Relaxed surfaces of Mo10C12Ta5ZnGe5 (P31m)

Miller indices refer to the conventional cell with roughly a = 5.3 Å, c = 16.4 Å. A slab's termination, or an adsorbate's site, needn't be the most stable one. Unless it was free, the lattice is the bulk crystal's, which may come from another functional.

A (0001) slab (12 C, 5 Ge, 10 Mo, 5 Ta and 1 Zn atoms), relaxed in r2SCAN with the first 18 atoms held:
33
Lattice="5.3809 0 0 -2.6905 4.66 0 0 0 28.9285" pbc="T T F"
Ge 0 0 5.967
Ge 2.69 1.553 5.964
Ge 0 3.107 5.964
Mo 3.59 0 8.169
Mo 0.895 1.551 8.169
Mo -1.795 3.109 8.169
C 1.792 0 9.279
C -0.896 1.552 9.279
C 1.795 3.108 9.279
Ta 2.69 1.553 10.546
Ta 0 3.107 10.546
Ta 0 0 10.562
C 3.581 0 11.888
C 0.9 1.559 11.888
C -1.79 3.101 11.888
Mo 1.791 0 13.185
Mo -0.895 1.551 13.185
Mo 1.795 3.109 13.185
C 3.605 0 14.499
C 0.888 1.538 14.499
C -1.802 3.122 14.499
Ta 2.69 1.553 15.782
Ta 0 3.107 15.782
Mo 0 0 15.928
C 1.837 0 17.089
C -0.918 1.591 17.089
C 1.772 3.069 17.089
Mo 3.619 0 18.162
Mo 0.881 1.526 18.162
Mo -1.809 3.134 18.162
Zn 0 0 20.247
Ge 2.69 1.553 20.371
Ge 0 3.107 20.371

A (0001) slab with F added as an adsorbate (36 C, 1 F, 15 Ge, 30 Mo, 15 Ta and 3 Zn atoms), relaxed in r2SCAN with the first 54 atoms held:
100
Lattice="0 9.32 0 -8.0714 4.66 0 0 0 28.9285" pbc="T T F"
Ge 0 0 5.967
Ge -2.69 1.553 5.964
Ge -5.381 3.107 5.964
Ge 0 3.107 5.964
Ge -2.69 4.66 5.967
Ge -5.381 6.213 5.964
Ge 0 6.213 5.964
Ge -2.69 7.767 5.964
Ge -5.381 9.32 5.967
Mo -1.795 3.109 8.169
Mo -4.481 4.66 8.169
Mo -7.176 6.211 8.169
Mo -1.795 6.211 8.169
Mo -4.485 7.769 8.169
Mo -7.172 9.32 8.169
Mo -1.791 9.32 8.169
Mo -4.485 10.871 8.169
Mo -7.176 12.429 8.169
C -0.896 1.552 9.279
C -3.586 3.108 9.279
C -6.28 4.66 9.279
C -0.899 4.66 9.279
C -3.586 6.212 9.279
C -6.277 7.768 9.279
C -0.896 7.768 9.279
C -3.589 9.32 9.279
C -6.277 10.872 9.279
Ta -2.69 1.553 10.546
Ta -5.381 3.107 10.546
Ta 0 3.107 10.546
Ta -5.381 6.213 10.546
Ta 0 6.213 10.546
Ta -2.69 7.767 10.546
Ta 0 0 10.562
Ta -2.69 4.66 10.562
Ta -5.381 9.32 10.562
C -1.79 3.101 11.888
C -4.491 4.66 11.888
C -7.171 6.219 11.888
C -1.79 6.219 11.888
C -4.481 7.761 11.888
C -7.181 9.32 11.888
C -1.8 9.32 11.888
C -4.481 10.879 11.888
C -7.171 12.421 11.888
Mo -0.895 1.551 13.185
Mo -3.586 3.109 13.185
Mo -6.281 4.66 13.185
Mo -0.9 4.66 13.185
Mo -3.586 6.211 13.185
Mo -6.276 7.769 13.185
Mo -0.895 7.769 13.185
Mo -3.59 9.32 13.185
Mo -6.276 10.871 13.185
C -1.805 3.126 14.503
C -4.461 4.66 14.503
C -7.182 6.2 14.505
C -1.805 6.194 14.503
C -4.488 7.774 14.496
C -7.167 9.32 14.496
C -1.778 9.32 14.505
C -4.488 10.866 14.496
C -7.182 12.44 14.505
Ta -2.682 1.56 15.78
Ta -5.379 3.117 15.78
Ta -0.01 3.103 15.781
Ta -5.379 6.203 15.781
Ta -0.01 6.217 15.782
Ta -2.682 7.759 15.781
Mo 0 -0.001 15.937
Mo -5.381 9.32 15.885
Mo -2.691 4.659 15.964
C -0.916 1.588 17.11
C -3.598 3.088 17.113
C -6.237 4.66 17.11
C -0.875 4.66 17.113
C -3.598 6.231 17.114
C -6.295 7.736 17.052
C -0.916 7.731 17.112
C -3.551 9.319 17.052
C -6.295 10.904 17.053
Mo -4.501 7.794 18.122
Mo -7.141 9.319 18.123
Mo -4.499 10.844 18.122
Mo -1.803 3.126 18.216
Mo -4.463 4.66 18.216
Mo -7.173 6.214 18.162
Mo -1.805 6.193 18.217
Mo -1.793 9.32 18.162
Mo -7.173 12.426 18.163
Zn -0.001 0.005 20.28
Zn -2.696 4.651 20.294
Zn -5.379 9.319 20.266
Ge -5.43 6.443 20.387
Ge -7.853 7.842 20.386
Ge -2.866 7.924 20.389
Ge -2.866 10.715 20.387
Ge -7.845 10.801 20.39
Ge -5.43 12.192 20.389
F 0 9.304 22.061

A (0001) slab with F added as an adsorbate (36 C, 1 F, 15 Ge, 30 Mo, 15 Ta and 3 Zn atoms), relaxed in r2SCAN with the first 54 atoms held:
100
Lattice="0 9.32 0 -8.0714 4.66 0 0 0 28.9285" pbc="T T F"
Ge -2.69 1.553 6.059
Ge -5.381 3.107 6.059
Ge 0 3.107 6.059
Ge -5.381 6.213 6.059
Ge 0 6.213 6.059
Ge -2.69 7.767 6.059
Zn 0 0 6.186
Zn -2.69 4.66 6.186
Zn -5.381 9.32 6.186
Mo -1.809 3.133 8.268
Mo -4.454 4.66 8.268
Mo -7.19 6.187 8.268
Mo -1.809 6.187 8.268
Mo -4.499 7.793 8.268
Mo -7.144 9.32 8.268
Mo -1.763 9.32 8.268
Mo -4.499 10.847 8.268
Mo -7.19 12.453 8.268
C -0.918 1.589 9.342
C -3.608 3.071 9.342
C -6.236 4.66 9.342
C -0.855 4.66 9.342
C -3.608 6.249 9.342
C -6.298 7.731 9.342
C -0.918 7.731 9.342
C -3.546 9.32 9.342
C -6.298 10.909 9.342
Mo 0 0 10.494
Mo -2.69 4.66 10.494
Mo -5.381 9.32 10.494
Ta -2.69 1.553 10.653
Ta -5.381 3.107 10.653
Ta 0 3.107 10.653
Ta -5.381 6.213 10.653
Ta 0 6.213 10.653
Ta -2.69 7.767 10.653
C -1.799 3.115 11.934
C -4.474 4.66 11.934
C -7.179 6.205 11.934
C -1.799 6.205 11.934
C -4.489 7.775 11.934
C -7.165 9.32 11.934
C -1.784 9.32 11.934
C -4.489 10.865 11.934
C -7.179 12.435 11.934
Mo -0.895 1.551 13.244
Mo -3.586 3.109 13.244
Mo -6.281 4.66 13.244
Mo -0.9 4.66 13.244
Mo -3.586 6.211 13.244
Mo -6.276 7.769 13.244
Mo -0.895 7.769 13.244
Mo -3.59 9.32 13.244
Mo -6.276 10.871 13.244
C -1.789 3.098 14.54
C -4.494 4.66 14.54
C -7.175 6.212 14.548
C -1.789 6.222 14.54
C -4.481 7.762 14.548
C -7.18 9.32 14.548
C -1.793 9.32 14.548
C -4.481 10.878 14.548
C -7.175 12.428 14.548
Ta -2.69 4.66 15.84
Ta 0 0 15.891
Ta -5.386 6.212 15.875
Ta -8.07 7.761 15.875
Ta -2.687 7.771 15.876
Ta -5.381 9.32 15.857
Ta -8.07 10.879 15.876
Ta -2.687 10.869 15.875
Ta -5.386 12.428 15.875
C -3.588 3.105 17.121
C -0.894 4.66 17.122
C -3.588 6.216 17.121
C -0.891 1.543 17.168
C -6.29 4.66 17.168
C -6.278 7.767 17.151
C -0.891 7.778 17.169
C -3.588 9.32 17.151
C -6.278 10.873 17.151
Mo -1.806 3.129 18.224
Mo -4.459 4.66 18.223
Mo -1.806 6.192 18.224
Mo -7.17 6.22 18.299
Mo -4.481 7.761 18.253
Mo -7.181 9.32 18.253
Mo -1.802 9.32 18.299
Mo -4.481 10.879 18.253
Mo -7.17 12.42 18.3
Ge 0 0.001 20.194
Ge -2.691 4.661 20.402
Ge -5.381 9.318 20.415
Ge -2.768 1.738 20.478
Ge -5.185 3.133 20.477
Ge -0.121 3.265 20.478
Ge -0.118 6.056 20.477
Ge -5.184 6.187 20.477
Ge -2.768 7.586 20.477
F 0.001 0.002 21.927

A (0001) slab with F added as an adsorbate (36 C, 1 F, 15 Ge, 30 Mo, 15 Ta and 3 Zn atoms), relaxed in r2SCAN with the first 54 atoms held:
100
Lattice="0 9.32 0 -8.0714 4.66 0 0 0 28.9285" pbc="T T F"
Ge 0 0 5.967
Ge -2.69 1.553 5.964
Ge -5.381 3.107 5.964
Ge 0 3.107 5.964
Ge -2.69 4.66 5.967
Ge -5.381 6.213 5.964
Ge 0 6.213 5.964
Ge -2.69 7.767 5.964
Ge -5.381 9.32 5.967
Mo -1.795 3.109 8.169
Mo -4.481 4.66 8.169
Mo -7.176 6.211 8.169
Mo -1.795 6.211 8.169
Mo -4.485 7.769 8.169
Mo -7.172 9.32 8.169
Mo -1.791 9.32 8.169
Mo -4.485 10.871 8.169
Mo -7.176 12.429 8.169
C -0.896 1.552 9.279
C -3.586 3.108 9.279
C -6.28 4.66 9.279
C -0.899 4.66 9.279
C -3.586 6.212 9.279
C -6.277 7.768 9.279
C -0.896 7.768 9.279
C -3.589 9.32 9.279
C -6.277 10.872 9.279
Ta -2.69 1.553 10.546
Ta -5.381 3.107 10.546
Ta 0 3.107 10.546
Ta -5.381 6.213 10.546
Ta 0 6.213 10.546
Ta -2.69 7.767 10.546
Ta 0 0 10.562
Ta -2.69 4.66 10.562
Ta -5.381 9.32 10.562
C -1.79 3.101 11.888
C -4.491 4.66 11.888
C -7.171 6.219 11.888
C -1.79 6.219 11.888
C -4.481 7.761 11.888
C -7.181 9.32 11.888
C -1.8 9.32 11.888
C -4.481 10.879 11.888
C -7.171 12.421 11.888
Mo -0.895 1.551 13.185
Mo -3.586 3.109 13.185
Mo -6.281 4.66 13.185
Mo -0.9 4.66 13.185
Mo -3.586 6.211 13.185
Mo -6.276 7.769 13.185
Mo -0.895 7.769 13.185
Mo -3.59 9.32 13.185
Mo -6.276 10.871 13.185
C -1.795 3.122 14.505
C -4.467 4.664 14.498
C -7.187 6.204 14.505
C -1.802 6.198 14.493
C -4.494 7.782 14.493
C -7.16 9.313 14.505
C -1.776 9.321 14.493
C -4.489 10.857 14.498
C -7.186 12.44 14.498
Ta -2.678 1.549 15.778
Ta -5.381 3.107 15.751
Ta 0 3.107 15.8
Ta -5.383 6.226 15.778
Ta -0.01 6.205 15.778
Ta -2.69 7.767 15.774
Mo -8.067 4.663 15.937
Mo -2.691 4.655 15.937
Mo -5.385 9.323 15.937
C -0.914 1.588 17.114
C -3.604 3.08 17.074
C -6.246 4.659 17.074
C -0.859 4.657 17.114
C -3.617 6.253 17.073
C -6.299 7.735 17.114
C -0.916 7.721 17.073
C -3.538 9.326 17.073
C -6.293 10.902 17.074
Mo -4.481 4.667 18.137
Mo -4.48 10.867 18.137
Mo -7.182 12.426 18.137
Mo -1.825 3.135 18.204
Mo -7.183 6.172 18.204
Mo -1.832 6.196 18.152
Mo -4.48 7.809 18.152
Mo -7.135 9.333 18.204
Mo -1.759 9.296 18.152
Ge 0 3.107 20.091
Zn -2.813 4.731 20.237
Zn 0 9.179 20.237
Zn -5.258 9.391 20.237
Ge -5.381 3.107 20.338
Ge -5.216 6.175 20.366
Ge -0.049 6.375 20.366
Ge -2.69 7.767 20.368
Ge -2.806 10.75 20.366
F 0 3.107 21.839
